Relaxed crystal structures

Cs2LiInF6 (Fm-3m), relaxed in r2SCAN:
{"group": "Fm-3m", "cell": {"a": 8.688}, "sites": [["Cs", "8c", 0.25, 0.25, 0.25], ["Li", "4a", 0, 0, 0], ["In", "4b", 0.5, 0.5, 0.5], ["F", "24e", 0.2579, 0, 0]]}
